Relaxed structures from a DFT study of the gas-phase ligand exchange NiCp2 + AlCl3 → NiCpCl + AlCpCl2

They can include metastable forms and fragments. Learned potentials proposed many of the starting structures.

A free molecule (10 C, 10 H and 1 Ni atoms, triplet), relaxed in ωB97X-D3(BJ):
21
pbc="F F F"
Ni 0 0 0
C -1.141 -1.734 -0.713
H -1.393 -1.883 -1.763
C 0.039 -2.194 -0.063
H 0.847 -2.76 -0.527
C -0.014 -1.771 1.296
H 0.747 -1.956 2.054
C -1.227 -1.051 1.485
H -1.557 -0.585 2.413
C -1.924 -1.029 0.243
H -2.883 -0.546 0.056
C 1.747 0.918 -0.962
H 2.543 0.333 -1.421
C 0.566 1.378 -1.612
H 0.301 1.207 -2.656
C -0.217 2.085 -0.656
H -1.186 2.548 -0.837
C 0.48 2.061 0.586
H 0.138 2.505 1.521
C 1.693 1.34 0.396
H 2.442 1.134 1.161

A free molecule (10 C, 10 H and 1 Ni atoms, singlet), relaxed in ωB97X-D3(BJ):
21
pbc="F F F"
Ni -0.006 0.004 0.007
C 0.99 -0.862 1.751
H 0.568 -1.687 2.324
C 1.86 -0.979 0.63
H 2.217 -1.911 0.192
C 2.163 0.333 0.169
H 2.795 0.583 -0.683
C 1.481 1.262 1.005
H 1.5 2.348 0.907
C 0.756 0.524 1.983
H 0.125 0.945 2.766
C -0.735 0.176 -2.059
H -0.082 0.385 -2.906
C -1.387 1.146 -1.245
H -1.323 2.228 -1.362
C -2.125 0.455 -0.242
H -2.726 0.915 0.542
C -1.929 -0.942 -0.436
H -2.352 -1.739 0.176
C -1.071 -1.115 -1.56
H -0.721 -2.067 -1.958

A free molecule (5 C, 1 Cl, 5 H and 1 Ni atoms, triplet), relaxed in ωB97X-D3(BJ):
12
pbc="F F F"
Ni -0.007 0.09 -1.295
C 0.378 1.117 0.558
H 0.717 2.152 0.603
C -0.977 0.679 0.534
H -1.858 1.321 0.559
C -0.98 -0.742 0.436
H -1.862 -1.378 0.373
C 0.375 -1.183 0.399
H 0.709 -2.216 0.301
C 1.214 -0.034 0.475
H 2.303 -0.034 0.447
Cl -0.013 0.23 -3.391

The products' complex (1 Al, 10 C, 3 Cl, 10 H and 1 Ni atoms, triplet), relaxed in ωB97X-D3(BJ):
25
pbc="F F F"
Ni 0.8 1.164 -0.314
C -1.631 -3.043 -0.405
H -1.445 -3.388 -1.422
C -0.803 -3.296 0.727
H 0.119 -3.875 0.73
C -1.371 -2.622 1.84
H -0.948 -2.579 2.843
C -2.527 -1.927 1.395
H -3.158 -1.277 2
C -2.693 -2.202 0.006
H -3.465 -1.784 -0.639
C 2.593 2.349 0.167
H 3.27 2.066 0.973
C 2.679 1.92 -1.183
H 3.431 1.246 -1.594
C 1.574 2.476 -1.896
H 1.347 2.321 -2.95
C 0.821 3.267 -0.984
H -0.103 3.798 -1.212
C 1.436 3.176 0.295
H 1.083 3.648 1.212
Al -0.77 -1.112 0.307
Cl 0.835 -1.092 -1.252
Cl 0.543 -0.058 1.785
Cl -1.617 0.826 -0.428

An intermediate (1 Al, 10 C, 3 Cl, 10 H and 1 Ni atoms, triplet), relaxed in ωB97X-D3(BJ):
25
pbc="F F F"
Ni -0.158 -0.689 0.258
C -0.685 -2.699 0.917
H -0.002 -3.542 0.815
C -0.76 -1.812 2.031
H -0.155 -1.87 2.936
C -1.759 -0.835 1.75
H -2.047 -0.008 2.399
C -2.281 -1.105 0.454
H -3.03 -0.517 -0.076
C -1.623 -2.261 -0.056
H -1.777 -2.694 -1.044
C 2.152 1.974 -0.651
H 3.005 2.22 -1.286
C 0.762 2.081 -1.063
H 0.403 2.88 -1.726
C -0.03 1.653 0.084
H -1.11 1.783 0.175
C 0.857 1.245 1.088
H 0.582 0.952 2.104
C 2.202 1.427 0.612
H 3.105 1.157 1.161
Al 0.617 0.589 -2.448
Cl 1.368 -1.215 -1.44
Cl -1.444 0.257 -2.862
Cl 1.807 1.028 -4.131

The reactants' complex (1 Al, 10 C, 3 Cl, 10 H and 1 Ni atoms, triplet), relaxed in ωB97X-D3(BJ):
25
pbc="F F F"
Ni -0.338 -0.01 0.292
C -1.942 -1.322 -0.337
H -2.414 -1.243 -1.315
C -0.781 -2.091 -0.036
H -0.224 -2.707 -0.738
C -0.466 -1.901 1.34
H 0.381 -2.342 1.864
C -1.439 -1.021 1.893
H -1.465 -0.659 2.921
C -2.35 -0.663 0.857
H -3.195 0.02 0.955
C 1.366 1.245 -0.768
H 2.216 1.519 -1.417
C 0.066 1.851 -1.02
H -0.371 1.999 -2.007
C -0.514 2.179 0.203
H -1.498 2.626 0.348
C 0.411 1.813 1.26
H 0.235 1.942 2.329
C 1.55 1.265 0.676
H 2.432 0.891 1.196
Al 1.925 -0.545 -1.879
Cl 2.598 -1.963 -0.455
Cl 0.271 -1.045 -3.105
Cl 3.546 0.161 -3.059
